Relaxed structures from a DFT study of an O vacancy holding one H in amorphous In-Ga-Zn oxide (In:Ga:Zn = 4:2:3)

They can include metastable forms and reference structures, such as a clean host or a free molecule. Learned potentials proposed many of the starting structures, and made any amorphous part.

A periodic cell (Ga16HIn32O95Zn24, charge +1), relaxed in r2SCAN:
168
Lattice="13.0345 0 0 0 13.0345 0 0 0 13.0345" pbc="T T T"
In 12.511 6.397 0.1
O 10.745 7.673 0.268
In 8.173 4.19 0.362
O 0.204 1.176 0.543
O 12.779 4.336 0.46
O 5.74 0.288 0.768
O 7.644 8.48 0.807
In 3.228 5.506 0.948
Zn 9.057 7.035 0.935
O 8.156 11.501 0.904
O 6.289 3.361 0.983
Zn 1.75 8.435 1.248
In 11.958 12.614 1.327
O 8.369 1.29 1.523
Zn 11.374 9.013 1.541
O 4.726 10.059 1.471
O 3.048 0.859 1.639
Ga 6.605 1.64 1.623
O 12.381 10.615 1.577
In 6.172 11.497 1.717
O 12.968 7.657 1.782
Ga 1.324 1.226 1.997
O 11.295 2.646 2.012
O 8.692 5.422 2.04
O 2.97 7.188 2.193
O 3.445 4.106 2.449
O 2.03 9.929 2.424
Zn 12.689 3.775 2.52
Zn 5.306 3.896 2.613
Zn 7.838 8.941 2.7
Zn 9.209 11.332 2.67
O 9.865 9.392 2.753
H 1.051 2.469 2.939
O 0.545 12.736 2.892
In 9.75 1.714 2.998
Ga 0.566 10.78 3.007
O 10.528 12.723 2.996
O 5.722 1.915 3.24
Zn 3.7 10.433 3.221
Zn 4.157 0.727 3.273
O 7.414 10.754 3.32
O 4.933 11.976 3.486
O 0.623 4.92 3.664
Ga 7.866 5.602 3.664
In 0.134 6.913 3.71
O 7.595 7.466 3.876
Ga 3.31 7.635 3.929
O 6.238 4.817 4.025
O 8.432 2.946 4.175
In 2.594 4.155 4.291
O 4.402 8.993 4.491
O 12.666 10.042 4.451
Zn 1.272 0.079 4.709
O 11.416 7.302 4.694
In 10.713 9.276 4.678
O 3.023 0.886 4.833
O 1.597 7.869 4.778
O 2.154 11.208 4.816
Zn 6.228 11.185 4.768
O 10.745 1.832 4.88
O 3.447 6.059 4.933
In 6.476 2.604 5.09
Ga 9.826 3.407 5.347
O 8.77 5.405 5.27
O 9.899 11.104 5.262
In 11.106 12.851 5.283
O 4.289 3.359 5.413
O 11.237 4.635 5.453
Ga 7.61 7.984 5.638
O 1.498 3.129 5.74
Ga 10.331 6.307 5.833
In 1.26 9.65 5.839
Zn 3.508 12.193 5.752
In 5.186 5.339 5.905
O 7.098 9.75 6.002
O 13 13.023 6.046
O 6.956 0.886 6.232
O 9.412 8.158 6.165
In 13.023 4.293 6.387
O 5.117 11.419 6.402
O 6.164 7.201 6.514
Zn 2.467 6.786 6.636
In 5.033 9.173 6.593
In 3.092 2.089 6.719
O 6.53 3.895 6.779
In 8.687 10.899 6.907
O 2.94 8.721 7.009
O 9.294 3.24 7.135
Zn 8.135 5.04 7.238
O 0.839 5.972 7.236
O 10.203 13.009 7.236
O 2.87 0.032 7.464
In 8.521 1.234 7.635
O 3.911 5.721 7.636
O 9.836 6.055 7.639
O 0.418 10.433 7.558
In 5.682 12.96 7.746
In 0.981 12.383 7.81
O 4.807 1.915 8.08
O 12.243 3.867 8.32
Ga 9.879 7.936 8.258
O 7.733 12.231 8.267
O 11.722 7.939 8.357
O 9.287 9.754 8.478
O 2.235 2.784 8.646
Ga 6.051 3.365 8.581
Ga 10.451 3.667 8.576
Ga 11.15 0.347 8.807
O 5.113 9.346 8.751
Zn 2.824 4.646 8.876
O 7.008 5.163 8.855
O 12.943 0.634 9.037
Zn 12.802 9.409 9.018
In 12.978 6.397 9.148
In 3.006 8.976 9.102
O 10.164 1.845 9.227
O 7.249 2.044 9.17
Zn 0.392 2.575 9.245
In 5.235 6.285 9.219
O 1.183 8.111 9.662
O 5.088 12.512 9.695
Zn 3.681 1.948 9.782
O 4.712 4.144 9.793
O 2.275 10.842 9.819
O 10.687 12.041 9.92
O 9.621 4.286 10.034
O 9.375 7.528 10.017
In 8.751 11.279 9.989
O 1.447 5.192 10.113
O 3.709 7.283 10.138
Ga 6.046 9.166 10.319
In 8.276 5.812 10.435
Ga 3.456 12.086 10.409
O 6.593 7.35 10.473
Zn 6.356 0.577 10.702
In 8.713 2.441 10.755
O 2.592 0.672 10.941
O 12.307 9.803 10.864
O 7.256 10.338 10.992
O 12.118 6.631 11.115
O 8.166 0.336 11.202
O 0.032 2.536 11.227
Zn 2.116 7.144 11.166
In 10.825 8.331 11.222
O 4.986 1.791 11.4
Zn 0.712 0.671 11.536
O 7.251 3.85 11.477
Zn 1.093 10.334 11.511
Ga 11.405 11.465 11.537
O 9.922 10.245 11.799
In 5.194 3.849 11.948
In 1.28 4.137 11.896
O 5.131 8.977 11.943
O 0.126 11.96 11.982
O 3.824 11.684 12.195
O 8.121 6.141 12.511
O 2.26 9.143 12.518
O 9.663 2.93 12.585
O 3.145 3.713 12.639
In 6.272 7.34 12.642
Zn 8.209 10.003 12.708
O 10.75 12.966 12.73
In 3.887 0.694 12.817
O 1.621 6.23 12.785
In 11.637 2.546 12.944
Ga 3.912 9.968 12.881
Zn 8.817 0.078 13.026
O 5.059 5.745 13.01

A periodic cell (Ga16HIn32O95Zn24, charge +1), relaxed in HSE06:
168
Lattice="13.0345 0 0 0 13.0345 0 0 0 13.0345" pbc="T T T"
In 12.552 6.42 0.116
O 10.767 7.657 0.28
In 8.173 4.178 0.356
O 12.823 4.374 0.461
O 0.12 1.175 0.567
O 5.721 0.301 0.816
O 7.653 8.456 0.779
Zn 9.066 7.011 0.909
O 8.116 11.48 0.892
O 6.299 3.361 0.997
In 3.249 5.516 0.953
Zn 1.77 8.447 1.297
In 11.93 12.592 1.327
O 8.369 1.289 1.532
O 4.745 10.056 1.47
O 3.016 0.877 1.615
Ga 6.612 1.65 1.644
Zn 11.374 9.006 1.552
O 12.377 10.611 1.596
In 6.161 11.508 1.727
O 12.99 7.657 1.797
Ga 1.29 1.218 1.98
O 11.254 2.75 2.009
O 8.674 5.409 2.024
O 3.011 7.198 2.199
O 2.032 9.973 2.415
Zn 12.696 3.8 2.546
O 3.445 4.14 2.467
Zn 5.302 3.888 2.628
Zn 7.832 8.951 2.669
O 9.859 9.413 2.746
Zn 9.191 11.348 2.652
H 1.04 2.466 2.936
O 0.533 12.734 2.881
In 9.758 1.746 2.983
Ga 0.559 10.786 3.018
O 10.507 12.748 2.988
Zn 3.703 10.431 3.221
Zn 4.141 0.738 3.257
O 5.723 1.918 3.257
O 7.403 10.762 3.314
O 4.918 11.983 3.48
Ga 7.853 5.606 3.646
O 0.639 4.95 3.669
In 0.135 6.927 3.729
O 7.568 7.465 3.832
Ga 3.318 7.63 3.944
O 6.239 4.815 4.034
O 8.436 2.929 4.192
In 2.596 4.174 4.303
O 4.395 8.999 4.499
O 12.674 10.023 4.455
Zn 1.268 0.081 4.689
O 11.418 7.319 4.674
In 10.709 9.295 4.659
O 3.013 0.896 4.826
O 1.603 7.884 4.769
O 2.141 11.213 4.83
Zn 6.202 11.185 4.759
O 10.757 1.858 4.853
O 3.449 6.064 4.954
In 6.488 2.608 5.098
O 8.772 5.405 5.24
Ga 9.833 3.421 5.349
O 9.913 11.121 5.283
In 11.068 12.889 5.284
O 4.287 3.367 5.417
O 11.234 4.661 5.478
Ga 7.6 7.988 5.59
O 1.507 3.185 5.764
Ga 10.308 6.338 5.798
In 1.266 9.653 5.841
Zn 3.494 12.203 5.762
In 5.189 5.335 5.909
O 7.075 9.748 5.979
O 12.968 13.024 6
O 9.4 8.195 6.068
O 6.964 0.898 6.244
In 13.013 4.316 6.416
O 5.107 11.428 6.409
O 6.163 7.204 6.468
In 5.036 9.162 6.587
In 3.092 2.095 6.709
Zn 2.473 6.765 6.656
O 6.528 3.898 6.779
In 8.667 10.851 6.877
O 2.946 8.708 7.005
O 9.296 3.234 7.134
O 10.212 0.02 7.237
Zn 8.139 5.039 7.235
O 0.819 5.998 7.258
O 2.819 0.05 7.442
In 8.519 1.225 7.641
O 3.927 5.707 7.648
O 9.787 6.133 7.596
O 0.472 10.449 7.574
In 0.928 12.432 7.75
In 5.706 12.954 7.736
O 4.815 1.898 8.06
O 7.753 12.193 8.242
O 12.224 3.762 8.276
Ga 9.896 7.916 8.293
O 11.734 7.942 8.428
O 9.27 9.709 8.439
O 2.26 2.745 8.642
Ga 6.05 3.351 8.572
Ga 10.454 3.592 8.584
O 5.122 9.321 8.737
Ga 11.135 0.336 8.826
Zn 2.839 4.611 8.886
O 7.005 5.157 8.858
O 12.924 0.63 9.035
Zn 12.817 9.433 9.03
In 3.026 8.961 9.079
O 7.249 2.036 9.161
In 5.228 6.249 9.247
In 0.019 6.449 9.204
O 10.135 1.814 9.255
Zn 0.415 2.59 9.27
O 1.21 8.149 9.716
O 5.075 12.541 9.674
Zn 3.684 1.891 9.768
O 4.728 4.132 9.798
O 2.34 10.782 9.882
In 8.765 11.2 9.948
O 10.672 12.005 9.909
O 9.609 4.269 10.003
O 1.383 5.077 10.05
O 9.388 7.504 10.044
O 3.696 7.262 10.122
Ga 6.042 9.136 10.31
In 8.282 5.795 10.423
Ga 3.476 12.069 10.426
O 6.589 7.329 10.471
Zn 6.351 0.595 10.69
In 8.703 2.438 10.768
O 12.307 9.791 10.888
O 2.595 0.635 10.968
O 7.243 10.328 10.955
O 12.152 6.635 11.145
O 8.146 0.379 11.225
In 10.845 8.302 11.232
O 0.056 2.548 11.264
Zn 2.203 7.36 11.302
O 4.967 1.786 11.416
Zn 0.697 0.672 11.544
O 7.243 3.825 11.49
Zn 1.1 10.35 11.504
Ga 11.387 11.433 11.537
O 9.899 10.19 11.747
In 1.305 4.178 11.887
O 5.133 8.944 11.937
In 5.192 3.837 11.953
O 0.113 11.959 11.969
O 3.88 11.676 12.205
O 8.126 6.113 12.49
O 2.281 9.138 12.537
O 9.687 2.95 12.574
O 3.153 3.751 12.642
In 6.291 7.317 12.633
Zn 8.196 9.998 12.682
O 10.705 12.824 12.748
In 3.895 0.676 12.825
O 1.657 6.248 12.776
Ga 3.948 9.962 12.881
Zn 8.793 0.062 13.027
In 11.66 2.64 12.963
O 5.071 5.742 13.006

A periodic cell (Ga16HIn32O95Zn24, net moment 1 μB), relaxed in r2SCAN:
168
Lattice="13.0345 0 0 0 13.0345 0 0 0 13.0345" pbc="T T T"
O 5.185 5.712 0.088
In 12.43 6.418 0.134
O 2.179 0.914 0.292
O 12.605 4.338 0.336
O 10.707 7.761 0.272
In 8.243 4.194 0.366
O 5.545 0.318 0.847
In 3.255 5.596 0.846
O 7.64 8.525 0.813
O 8.113 11.526 0.88
O 6.373 3.337 0.97
Zn 9.059 7.077 0.973
Zn 1.699 8.428 1.321
O 12.791 1.609 1.407
O 4.644 10.175 1.427
In 11.974 12.622 1.415
Zn 11.335 8.999 1.614
O 12.34 10.592 1.579
O 8.228 1.077 1.685
Ga 6.511 1.627 1.655
In 6.133 11.547 1.739
O 10.683 3.168 1.849
O 12.915 7.64 1.849
Ga 1.464 1.043 1.905
O 8.639 5.494 2.047
O 3.011 7.222 2.135
Zn 12.478 3.514 2.281
O 3.54 4.201 2.317
Zn 5.392 4.018 2.525
O 2.015 9.859 2.547
Zn 9.166 11.385 2.648
Zn 7.814 8.987 2.725
O 9.839 9.438 2.817
O 0.687 12.589 2.843
In 9.709 1.748 2.947
Ga 0.523 10.722 2.996
O 10.517 12.733 3.022
H 0.67 3.996 3.131
O 2.438 1.609 3.319
O 5.701 1.964 3.288
Zn 3.667 10.472 3.315
O 7.38 10.801 3.329
O 4.911 12.024 3.516
Ga 7.892 5.656 3.689
Zn 4.232 0.785 3.835
In 0.068 6.744 3.775
O 7.577 7.519 3.878
Ga 3.245 7.592 3.906
In 2.614 3.729 4.033
O 6.279 4.828 4.022
O 8.533 3.087 4.215
O 4.388 8.93 4.473
O 12.643 10.168 4.513
Zn 1.592 0.146 4.644
O 10.873 1.809 4.739
In 10.728 9.32 4.731
O 3.326 5.966 4.834
O 11.391 7.366 4.804
O 1.536 7.872 4.766
Zn 6.188 11.144 4.782
O 2.312 11.194 4.941
In 6.576 2.678 5.062
O 4.303 3.333 5.301
Ga 10.01 3.314 5.335
O 9.923 11.121 5.336
In 11.225 12.832 5.26
O 11.285 4.665 5.372
O 8.663 5.737 5.395
O 3.355 0.669 5.597
O 1.508 3.235 5.703
Ga 7.682 7.818 5.696
In 5.076 5.324 5.815
In 1.25 9.65 5.847
O 0.14 0.049 5.889
Ga 10.391 6.298 5.949
O 7.154 9.62 5.991
O 7.052 0.937 6.171
Zn 3.441 11.891 6.314
O 9.433 8.109 6.426
In 0.01 4.33 6.477
Zn 2.407 6.707 6.542
O 6.142 7.119 6.518
In 5.058 9.056 6.547
O 5.255 11.304 6.492
In 3.159 2.347 6.801
O 6.455 3.923 6.757
In 8.631 10.858 6.908
O 9.297 3.27 7.048
O 2.938 8.672 6.997
O 10.377 0.111 7.196
Zn 8.104 5.017 7.164
O 0.75 6.067 7.279
O 0.35 10.455 7.541
In 8.623 1.27 7.592
O 3.881 5.715 7.584
O 10.053 5.805 7.73
In 0.847 12.45 7.746
In 5.795 13.033 7.655
O 4.827 1.911 8.068
O 2.868 12.474 8.077
O 7.836 12.305 8.218
O 12.194 3.76 8.268
Ga 9.906 8.112 8.325
Ga 10.395 3.957 8.5
O 11.721 8.011 8.472
O 2.292 2.897 8.634
Ga 6.047 3.404 8.561
O 9.359 9.916 8.553
Ga 11.184 0.517 8.838
O 7.077 5.208 8.8
O 5.145 8.9 8.759
O 12.973 0.787 8.972
O 7.242 2.058 9.101
Zn 2.857 4.866 9.132
In 5.307 6.405 9.053
In 2.986 8.742 9.089
Zn 12.889 9.46 9.08
O 10.086 1.94 9.176
In 12.922 6.399 9.235
Zn 0.446 2.732 9.363
O 5.225 12.398 9.552
Zn 3.688 1.991 9.747
O 4.765 4.195 9.748
O 1.134 8.044 9.758
Ga 3.42 12.02 9.921
O 1.12 4.847 10.045
O 9.349 7.607 10.014
O 2.341 10.518 9.973
In 8.779 11.415 10.031
O 10.739 12.209 9.98
O 9.681 4.329 10.118
O 3.505 6.869 10.071
Ga 6.085 9.116 10.346
In 8.297 5.837 10.438
O 6.598 7.285 10.514
O 2.671 0.57 10.642
Zn 6.361 0.555 10.566
In 8.656 2.482 10.664
O 12.351 9.927 10.909
O 7.291 10.299 10.958
O 8.147 0.286 11.171
O 12.038 6.709 11.16
In 10.829 8.443 11.227
O 5.051 1.816 11.309
O 0.041 2.379 11.398
O 7.261 3.939 11.441
Zn 2.129 7.407 11.372
Zn 1.142 10.441 11.587
Ga 11.455 11.582 11.568
Zn 1.001 0.672 11.669
O 9.944 10.371 11.807
In 5.22 3.885 11.892
O 5.059 8.841 11.896
O 3.928 11.569 11.878
In 1.198 4.114 11.981
O 0.141 12.062 12.192
In 3.97 0.495 12.521
O 3.173 3.917 12.476
O 8.213 6.151 12.525
O 9.451 2.676 12.567
O 2.246 9.118 12.585
In 6.331 7.313 12.673
Zn 8.217 10.037 12.698
O 10.782 0.085 12.813
O 1.537 6.244 12.786
Ga 3.938 9.989 12.793
In 11.466 2.451 12.895
Zn 8.801 0.16 13.026

A periodic cell (Ga16HIn32O95Zn24, net moment 1 μB), relaxed in HSE06:
168
Lattice="13.0345 0 0 0 13.0345 0 0 0 13.0345" pbc="T T T"
O 5.166 5.721 0.051
In 12.455 6.421 0.135
O 2.198 0.849 0.308
In 8.207 4.19 0.346
O 12.624 4.35 0.344
O 10.718 7.739 0.269
O 7.641 8.497 0.811
O 5.533 0.321 0.871
In 3.265 5.598 0.863
Zn 9.061 7.048 0.937
O 8.091 11.522 0.882
O 6.358 3.341 0.984
Zn 1.731 8.429 1.324
O 12.805 1.597 1.387
O 4.645 10.193 1.411
In 11.934 12.646 1.449
Zn 11.34 9.008 1.588
O 12.314 10.624 1.577
O 8.225 1.105 1.657
Ga 6.504 1.633 1.663
In 6.123 11.549 1.744
O 12.926 7.65 1.838
Ga 1.462 1.018 1.901
O 10.708 3.142 1.869
O 8.605 5.481 2.024
O 3.048 7.234 2.142
Zn 12.496 3.505 2.3
O 3.548 4.242 2.357
O 2.016 9.889 2.52
Zn 5.398 4.017 2.558
Zn 9.146 11.383 2.644
Zn 7.831 8.966 2.718
O 9.849 9.45 2.808
O 0.663 12.594 2.849
In 9.685 1.758 2.953
Ga 0.518 10.727 2.972
O 10.484 12.751 3.042
H 0.695 4.01 3.155
O 2.431 1.606 3.304
O 5.697 1.966 3.3
Zn 3.666 10.474 3.308
O 7.365 10.776 3.319
O 4.912 12.026 3.518
Ga 7.918 5.65 3.694
Zn 4.221 0.783 3.833
In 0.065 6.783 3.777
O 7.697 7.513 3.935
Ga 3.265 7.594 3.917
In 2.611 3.703 4.035
O 6.288 4.865 4.034
O 8.481 3.016 4.199
O 4.398 8.946 4.485
O 12.673 10.106 4.475
Zn 1.565 0.144 4.649
In 10.752 9.335 4.698
O 10.82 1.857 4.755
O 11.391 7.388 4.821
O 1.552 7.876 4.762
Zn 6.175 11.144 4.782
O 3.355 5.993 4.861
O 2.3 11.203 4.949
In 6.562 2.673 5.076
O 4.305 3.346 5.305
Ga 9.946 3.409 5.306
O 8.812 5.487 5.312
In 11.181 12.902 5.271
O 11.345 4.659 5.389
O 9.971 11.114 5.354
O 3.326 0.689 5.592
O 1.524 3.245 5.714
Ga 7.656 7.937 5.715
In 5.091 5.338 5.819
In 1.259 9.651 5.832
O 0.1 0.035 5.883
Ga 10.404 6.283 5.94
O 7.169 9.709 6.024
O 7.039 0.944 6.195
Zn 3.422 11.918 6.32
O 9.392 8.037 6.44
In 0.023 4.312 6.505
Zn 2.422 6.706 6.548
O 6.15 7.163 6.481
O 5.226 11.316 6.499
In 5.042 9.081 6.567
In 3.166 2.356 6.8
O 6.455 3.932 6.756
In 8.693 10.914 6.929
O 9.3 3.254 7.046
O 2.94 8.677 7.001
O 10.327 0.085 7.208
Zn 8.115 5.018 7.154
O 0.796 6.024 7.318
O 0.358 10.444 7.523
In 8.608 1.292 7.599
O 3.914 5.718 7.596
O 10.034 5.782 7.714
In 0.813 12.44 7.73
In 5.802 13.027 7.656
O 4.827 1.916 8.06
O 2.819 12.481 8.078
O 7.837 12.309 8.232
O 12.194 3.76 8.29
Ga 9.907 8.097 8.32
O 11.722 7.968 8.445
Ga 10.392 3.953 8.484
O 9.373 9.908 8.543
O 2.285 2.883 8.629
Ga 6.044 3.411 8.561
Ga 11.148 0.501 8.846
O 7.065 5.22 8.792
O 5.141 8.932 8.758
O 12.933 0.769 8.941
Zn 12.871 9.433 9.049
O 7.236 2.072 9.107
Zn 2.846 4.839 9.101
In 5.29 6.376 9.098
In 2.99 8.746 9.084
O 10.069 1.931 9.177
In 12.95 6.401 9.249
Zn 0.433 2.702 9.371
O 5.207 12.431 9.537
Zn 3.683 1.963 9.736
O 1.143 8.049 9.749
O 4.763 4.197 9.756
Ga 3.41 12.025 9.911
O 9.369 7.594 10.012
O 2.364 10.509 9.969
In 8.772 11.406 10.034
O 10.711 12.202 9.995
O 9.649 4.324 10.087
O 1.141 4.859 10.068
O 3.517 6.908 10.076
Ga 6.083 9.115 10.339
In 8.295 5.838 10.418
O 6.598 7.289 10.503
Zn 6.359 0.584 10.551
O 2.666 0.561 10.65
In 8.659 2.488 10.669
O 12.331 9.91 10.878
O 7.305 10.284 10.944
O 8.14 0.3 11.173
O 12.066 6.719 11.168
In 10.835 8.43 11.231
O 5.03 1.814 11.321
O 0.054 2.384 11.418
O 7.236 3.91 11.448
Zn 2.133 7.409 11.374
Zn 1.132 10.422 11.552
Ga 11.449 11.567 11.571
Zn 1.004 0.663 11.698
O 9.949 10.349 11.821
In 5.2 3.873 11.898
O 5.089 8.849 11.905
O 3.96 11.567 11.859
In 1.208 4.119 11.988
O 0.135 12.041 12.144
In 3.979 0.473 12.52
O 9.485 2.742 12.547
O 3.165 3.912 12.513
O 8.192 6.136 12.495
O 2.258 9.125 12.578
In 6.33 7.304 12.657
Zn 8.21 10.031 12.7
O 10.78 0.07 12.829
O 1.557 6.247 12.801
Ga 3.946 9.993 12.778
In 11.476 2.48 12.915
Zn 8.796 0.148 13.023

A periodic cell (Ga16HIn32O95Zn24, charge -1), relaxed in r2SCAN:
168
Lattice="13.0345 0 0 0 13.0345 0 0 0 13.0345" pbc="T T T"
Zn 8.847 0.067 0.026
In 11.702 2.677 0.081
In 12.531 6.451 0.077
O 12.783 4.43 0.259
O 10.779 7.746 0.291
In 8.22 4.199 0.379
O 0.2 1.248 0.55
O 5.742 0.301 0.759
O 7.66 8.494 0.793
In 3.215 5.536 0.902
O 8.142 11.495 0.91
O 6.313 3.378 0.986
Zn 9.094 7.075 0.961
Zn 1.704 8.528 1.35
In 12.102 12.623 1.402
O 4.811 9.994 1.486
O 3.028 0.98 1.619
O 8.335 1.271 1.565
Ga 6.576 1.652 1.631
Zn 11.448 9.08 1.577
In 6.166 11.524 1.723
O 12.986 7.628 1.816
O 12.472 10.637 1.775
Ga 1.341 1.578 2.04
O 8.702 5.455 2.043
O 11.271 2.755 2.176
O 2.944 7.204 2.179
O 2.065 10.113 2.312
O 3.453 4.18 2.444
Zn 5.306 3.932 2.59
Zn 7.808 8.974 2.704
O 9.86 9.394 2.742
Zn 9.233 11.345 2.671
In 9.712 1.72 3.007
O 10.547 12.739 3.012
O 0.565 12.884 2.971
O 5.703 1.93 3.248
Zn 12.86 3.096 3.235
Zn 3.72 10.387 3.225
Ga 0.741 10.983 3.242
Zn 4.068 0.754 3.27
O 7.407 10.797 3.327
O 4.891 12.007 3.459
Ga 7.878 5.54 3.682
In 0.111 6.803 3.711
O 7.536 7.467 3.8
Ga 3.29 7.593 3.93
O 0.576 4.836 4.023
O 6.197 4.85 4.022
O 8.432 3.296 4.122
In 2.624 4.09 4.302
O 4.416 8.932 4.459
O 12.647 10.122 4.572
Zn 0.911 1.108 4.662
H 12.578 2.31 4.701
O 11.397 7.279 4.683
O 1.564 7.864 4.709
In 10.733 9.275 4.659
O 2.909 0.962 4.825
O 2.16 11.032 4.751
Zn 6.197 11.195 4.753
O 3.426 6.03 4.951
O 10.143 1.545 5.059
In 6.483 2.645 5.084
O 9.83 11.07 5.233
In 11.109 12.732 5.275
O 4.343 3.343 5.416
Ga 9.795 3.319 5.4
O 11.086 4.62 5.429
O 8.553 5.778 5.417
Ga 7.642 7.848 5.604
Zn 3.339 12.229 5.615
O 1.615 3.164 5.907
In 5.189 5.347 5.913
Ga 10.306 6.336 5.853
In 1.235 9.58 5.882
O 13.014 0.012 5.951
O 7.075 9.673 5.96
O 6.954 0.913 6.212
In 13.001 4.33 6.244
O 9.432 8.239 6.2
O 5.026 11.425 6.316
O 6.14 7.188 6.538
In 5.038 9.148 6.543
Zn 2.442 6.712 6.642
In 3.193 2.08 6.77
O 6.539 3.911 6.8
In 8.643 10.795 6.886
O 2.947 8.65 6.99
O 9.243 3.266 7.173
O 0.719 6.052 7.158
Zn 8.16 5.069 7.276
O 10.249 12.893 7.289
O 2.938 0.007 7.432
In 8.561 1.167 7.591
O 3.905 5.687 7.646
O 0.535 10.462 7.623
O 9.918 6.09 7.671
In 0.995 12.456 7.671
In 5.646 12.905 7.698
O 4.877 1.886 8.113
O 12.244 3.702 8.136
O 7.708 12.197 8.222
Ga 9.916 7.969 8.269
O 11.753 8.054 8.407
O 9.29 9.772 8.515
Ga 6.112 3.343 8.592
Ga 10.492 3.617 8.567
O 2.322 2.717 8.704
O 5.138 9.34 8.724
Ga 11.199 0.316 8.822
Zn 2.871 4.598 8.908
O 7.06 5.167 8.882
O 12.987 0.625 8.987
In 13.025 6.487 9.141
In 3.038 8.967 9.065
Zn 12.845 9.504 9.096
O 10.173 1.806 9.2
O 7.315 2.028 9.181
Zn 0.435 2.6 9.219
In 5.265 6.285 9.203
O 1.213 8.162 9.701
O 5.108 12.519 9.693
Zn 3.721 1.896 9.825
O 4.779 4.156 9.792
O 2.364 10.774 9.922
O 9.697 4.264 10.042
O 1.348 5.082 9.958
O 9.387 7.533 10.018
In 8.773 11.299 9.989
O 10.713 12.071 9.998
O 3.698 7.246 10.104
Ga 6.055 9.166 10.309
In 8.338 5.797 10.446
O 6.612 7.352 10.47
Ga 3.511 12.056 10.461
Zn 6.395 0.607 10.666
In 8.784 2.424 10.775
O 12.339 9.835 10.949
O 2.623 0.626 10.986
O 7.243 10.362 10.976
O 12.127 6.697 11.09
O 8.196 0.336 11.227
O 0.06 2.529 11.181
In 10.828 8.362 11.226
Zn 2.203 7.401 11.29
O 5.014 1.796 11.414
O 7.307 3.841 11.494
Zn 0.717 0.723 11.592
Zn 1.138 10.396 11.565
Ga 11.417 11.477 11.619
In 1.267 4.183 11.814
O 9.899 10.239 11.768
In 5.228 3.861 11.946
O 5.113 8.949 11.921
O 0.16 11.993 12.043
O 3.895 11.67 12.25
O 8.182 6.15 12.514
O 9.705 2.891 12.645
O 3.157 3.783 12.572
In 6.311 7.344 12.64
O 2.28 9.132 12.553
O 1.645 6.274 12.721
Zn 8.204 10.018 12.697
In 3.877 0.702 12.835
Ga 3.947 9.951 12.923
O 10.755 12.815 12.867
O 5.096 5.756 13.024
